Relaxed structures from a DFT study of SiHCl adsorbed on Ni/Si-terminated NiSi(010) (axes b < a < c)

They can include metastable forms and reference structures, such as a clean host or a free molecule. Learned potentials proposed many of the starting structures, and made any amorphous part.

A slab (ClHNi40Si41), relaxed in rev-vdW-DF2 with the first 32 atoms held:
83
Lattice="11.2008 0 0 -5.6004 10.3126 0 0 0 22.5" pbc="T T F"
Ni 1.742 0.04 6
Ni 7.342 0.04 6
Si -0.473 0.931 6
Si 5.128 0.931 6
Ni 1.058 2.618 6
Ni 6.659 2.618 6
Si 3.273 3.509 6
Si 8.873 3.509 6
Ni 1.742 5.196 6
Ni 7.343 5.196 6
Si -0.473 6.087 6
Si 5.128 6.087 6
Ni 1.058 7.774 6
Ni 6.659 7.774 6
Si -2.328 8.666 6
Si 3.273 8.666 6
Si 2.328 1.647 7.682
Si 7.928 1.647 7.682
Ni -1.058 2.538 7.682
Ni 4.542 2.538 7.682
Si 0.473 4.225 7.682
Si 6.073 4.225 7.682
Ni -1.742 5.117 7.682
Ni 3.858 5.117 7.682
Si -3.273 6.803 7.682
Si 2.328 6.803 7.682
Ni -1.058 7.695 7.682
Ni 4.542 7.695 7.682
Si 0.473 9.382 7.682
Si 6.073 9.382 7.682
Ni -1.742 10.273 7.682
Ni 3.858 10.273 7.682
Ni 1.764 0.043 9.34
Ni 7.341 0.047 9.342
Si -0.45 0.948 9.338
Si 5.144 0.944 9.342
Si 3.254 3.513 9.347
Ni 7.354 5.204 9.342
Si 5.168 6.092 9.329
Si 3.256 8.677 9.322
Ni 1.053 2.64 9.37
Ni 6.666 2.64 9.381
Si 8.871 3.515 9.351
Ni 1.724 5.206 9.392
Si -0.485 6.094 9.362
Ni 1.042 7.781 9.357
Ni 6.676 7.788 9.36
Si -2.318 8.644 9.372
Si 2.353 1.635 11.023
Si 7.949 1.621 11.02
Ni -1.082 2.537 11.038
Ni 4.537 2.547 11.018
Ni -1.753 5.102 11.029
Ni 3.884 5.135 10.971
Si 2.372 6.842 11.007
Ni 4.544 7.718 10.965
Si 0.455 9.353 11.031
Si 6.075 9.396 11.014
Ni -1.724 10.271 11.002
Ni 3.89 10.273 10.988
Si 0.415 4.246 11.076
Si 6.08 4.258 11.064
Si -3.292 6.758 11.074
Ni -1.089 7.668 11.103
Ni 7.358 0.046 12.548
Ni 1.072 2.644 12.541
Ni 6.648 2.625 12.522
Ni 1.795 5.263 12.505
Ni 1.734 0.083 12.575
Si 5.214 0.882 12.642
Si 3.188 3.5 12.618
Si 5.135 6.109 12.634
Ni 1.129 7.828 12.577
Ni 6.62 7.838 12.565
Si -0.4 0.908 12.654
Si 8.771 3.395 12.711
Ni 7.281 5.241 12.726
Si -0.34 6.098 12.747
Si -2.424 8.678 12.66
Si 3.272 8.65 12.685
H -3.199 5.952 14.076
Si -1.867 5.066 14.179
Cl -1.653 4.87 16.236

A slab (ClHNi40Si41), relaxed in rev-vdW-DF2 with the first 32 atoms held:
83
Lattice="11.2008 0 0 -5.6004 10.3126 0 0 0 22.5" pbc="T T F"
Ni 1.742 0.04 6
Ni 7.342 0.04 6
Si -0.473 0.931 6
Si 5.128 0.931 6
Ni 1.058 2.618 6
Ni 6.659 2.618 6
Si 3.273 3.509 6
Si 8.873 3.509 6
Ni 1.742 5.196 6
Ni 7.343 5.196 6
Si -0.473 6.087 6
Si 5.128 6.087 6
Ni 1.058 7.774 6
Ni 6.659 7.774 6
Si -2.328 8.666 6
Si 3.273 8.666 6
Si 2.328 1.647 7.682
Si 7.928 1.647 7.682
Ni -1.058 2.538 7.682
Ni 4.542 2.538 7.682
Si 0.473 4.225 7.682
Si 6.073 4.225 7.682
Ni -1.742 5.117 7.682
Ni 3.858 5.117 7.682
Si -3.273 6.803 7.682
Si 2.328 6.803 7.682
Ni -1.058 7.695 7.682
Ni 4.542 7.695 7.682
Si 0.473 9.382 7.682
Si 6.073 9.382 7.682
Ni -1.742 10.273 7.682
Ni 3.858 10.273 7.682
Ni 1.759 0.05 9.34
Si -0.42 0.932 9.312
Si 8.839 3.531 9.307
Ni 1.77 5.197 9.339
Si -0.452 6.107 9.34
Si -2.332 8.671 9.349
Si 3.248 8.659 9.339
Ni 7.323 0.05 9.375
Si 5.112 0.945 9.359
Ni 1.084 2.631 9.361
Ni 6.633 2.628 9.355
Si 3.292 3.483 9.384
Ni 7.334 5.209 9.352
Si 5.14 6.092 9.351
Ni 1.055 7.795 9.376
Ni 6.67 7.796 9.398
Ni -1.063 2.564 10.907
Ni 3.878 10.286 10.925
Si 7.973 1.681 10.987
Si 0.463 4.249 10.994
Si 6.059 4.179 11.047
Ni -1.714 5.117 10.986
Ni 3.882 5.1 11.034
Si -3.241 6.783 11.041
Si 2.364 6.784 11.025
Ni -1.084 7.71 11.035
Ni 4.546 7.7 11.01
Ni -1.748 10.269 11.026
Si 2.283 1.579 11.098
Ni 4.497 2.5 11.144
Si 0.429 9.411 11.073
Si 6.062 9.436 11.06
Ni 7.439 0.1 12.502
Ni 0.961 2.683 12.542
Ni 7.382 5.183 12.547
Ni 1.074 7.804 12.531
Ni 6.655 7.81 12.517
Si 10.621 0.985 12.647
Ni 6.748 2.647 12.578
Ni 1.714 5.24 12.568
Si -0.405 6.079 12.639
Si 5.253 6.052 12.631
Si 3.207 8.638 12.622
Ni 1.574 0.111 12.736
Si 5.289 0.905 12.746
Si 3.114 3.503 12.659
Si 8.9 3.453 12.68
Si -2.433 8.656 12.696
Si -1.381 9.896 14.375
Cl 2.418 0.589 15.016
H -0.689 9.51 15.648

A slab (ClHNi40Si41), relaxed in rev-vdW-DF2 with the first 32 atoms held:
83
Lattice="11.2008 0 0 -5.6004 10.3126 0 0 0 22.5" pbc="T T F"
Ni 1.742 0.04 6
Ni 7.342 0.04 6
Si -0.473 0.931 6
Si 5.128 0.931 6
Ni 1.058 2.618 6
Ni 6.659 2.618 6
Si 3.273 3.509 6
Si 8.873 3.509 6
Ni 1.742 5.196 6
Ni 7.343 5.196 6
Si -0.473 6.087 6
Si 5.128 6.087 6
Ni 1.058 7.774 6
Ni 6.659 7.774 6
Si -2.328 8.666 6
Si 3.273 8.666 6
Si 2.328 1.647 7.682
Si 7.928 1.647 7.682
Ni -1.058 2.538 7.682
Ni 4.542 2.538 7.682
Si 0.473 4.225 7.682
Si 6.073 4.225 7.682
Ni -1.742 5.117 7.682
Ni 3.858 5.117 7.682
Si -3.273 6.803 7.682
Si 2.328 6.803 7.682
Ni -1.058 7.695 7.682
Ni 4.542 7.695 7.682
Si 0.473 9.382 7.682
Si 6.073 9.382 7.682
Ni -1.742 10.273 7.682
Ni 3.858 10.273 7.682
Ni 7.345 0.053 9.35
Si -0.462 0.951 9.341
Ni 1.063 2.627 9.343
Si 3.261 3.514 9.35
Si -0.456 6.093 9.339
Ni 6.647 7.786 9.338
Si -2.338 8.696 9.342
Si 3.249 8.656 9.34
Ni 1.743 0.062 9.378
Si 5.139 0.939 9.356
Ni 6.668 2.632 9.382
Si 8.871 3.506 9.353
Ni 1.745 5.204 9.362
Ni 7.342 5.203 9.359
Si 5.123 6.091 9.353
Ni 1.056 7.788 9.373
Ni -1.063 2.52 11.048
Ni 4.537 2.556 11.022
Si 0.453 4.187 11.01
Si 6.05 4.243 11.036
Ni -1.724 5.12 10.991
Ni 3.84 5.119 11.039
Si -3.25 6.812 11.004
Ni -1.069 7.731 10.986
Ni 4.491 7.681 11.034
Si 6.048 9.337 11.006
Si 0.48 9.401 11.046
Ni 3.856 10.262 10.976
Si 2.325 1.686 11.083
Si 7.967 1.663 11.055
Si 2.283 6.754 11.094
Ni -1.703 10.306 11.071
Ni 1.737 0.041 12.529
Ni 7.337 5.265 12.539
Ni 7.366 0.094 12.59
Si -0.378 0.812 12.597
Ni 6.737 2.714 12.579
Ni 1.02 7.807 12.584
Ni 6.666 7.798 12.557
Si 5.261 0.986 12.674
Si 3.238 3.504 12.685
Ni 1.605 5.137 12.666
Si 5.2 6.069 12.675
Si -0.525 6.152 12.681
Si -2.402 8.624 12.664
Si 3.17 8.637 12.663
Ni 1.06 2.623 12.79
Si 8.904 3.623 12.787
Si -0.252 4.059 14.02
H 0.561 2.555 14.292
Cl -0.202 4.537 16.048

A slab (ClHNi40Si41), relaxed in rev-vdW-DF2 with the first 32 atoms held:
83
Lattice="11.2008 0 0 -5.6004 10.3126 0 0 0 22.5" pbc="T T F"
Ni 1.742 0.04 6
Ni 7.342 0.04 6
Si -0.473 0.931 6
Si 5.128 0.931 6
Ni 1.058 2.618 6
Ni 6.659 2.618 6
Si 3.273 3.509 6
Si 8.873 3.509 6
Ni 1.742 5.196 6
Ni 7.343 5.196 6
Si -0.473 6.087 6
Si 5.128 6.087 6
Ni 1.058 7.774 6
Ni 6.659 7.774 6
Si -2.328 8.666 6
Si 3.273 8.666 6
Si 2.328 1.647 7.682
Si 7.928 1.647 7.682
Ni -1.058 2.538 7.682
Ni 4.542 2.538 7.682
Si 0.473 4.225 7.682
Si 6.073 4.225 7.682
Ni -1.742 5.117 7.682
Ni 3.858 5.117 7.682
Si -3.273 6.803 7.682
Si 2.328 6.803 7.682
Ni -1.058 7.695 7.682
Ni 4.542 7.695 7.682
Si 0.473 9.382 7.682
Si 6.073 9.382 7.682
Ni -1.742 10.273 7.682
Ni 3.858 10.273 7.682
Si 5.135 0.954 9.338
Ni 6.662 2.637 9.348
Si 3.266 3.53 9.347
Si -0.449 6.071 9.341
Si -2.364 8.671 9.322
Ni 7.354 0.05 9.368
Ni 1.734 0.057 9.351
Si -0.483 0.934 9.365
Ni 1.047 2.628 9.37
Si 8.873 3.513 9.354
Ni 1.752 5.208 9.361
Ni 7.345 5.206 9.361
Si 5.126 6.092 9.361
Ni 1.077 7.781 9.387
Ni 6.643 7.784 9.36
Si 3.274 8.677 9.352
Ni -1.072 7.676 10.938
Si 7.937 1.649 11.034
Ni 4.512 2.563 11.006
Si 0.468 4.213 11.044
Si 6.079 4.218 11.039
Ni -1.72 5.107 11.032
Si -3.26 6.811 11.045
Ni 4.522 7.704 11.046
Si 0.399 9.408 10.994
Si 6.07 9.379 11.02
Ni -1.756 10.284 10.975
Si 2.322 1.642 11.052
Ni -1.085 2.537 11.057
Ni 3.893 5.132 11.07
Si 2.347 6.785 11.079
Ni 3.887 10.265 11.09
Ni 7.23 0.113 12.53
Ni 0.974 7.825 12.512
Ni 1.786 0.011 12.601
Ni 1.068 2.639 12.593
Ni 6.638 2.641 12.569
Ni 1.721 5.217 12.599
Ni 7.377 5.223 12.576
Si 5.291 6.081 12.65
Si -2.297 8.616 12.636
Si 5.108 0.936 12.675
Si 3.2 3.479 12.685
Si 8.78 3.463 12.711
Si -0.425 6.06 12.676
Ni 6.696 7.855 12.698
Si 3.076 8.705 12.654
Si -0.43 0.964 12.755
H 3.918 8.663 14.015
Si 5.659 9.343 14.038
Cl 5.904 9.49 16.095
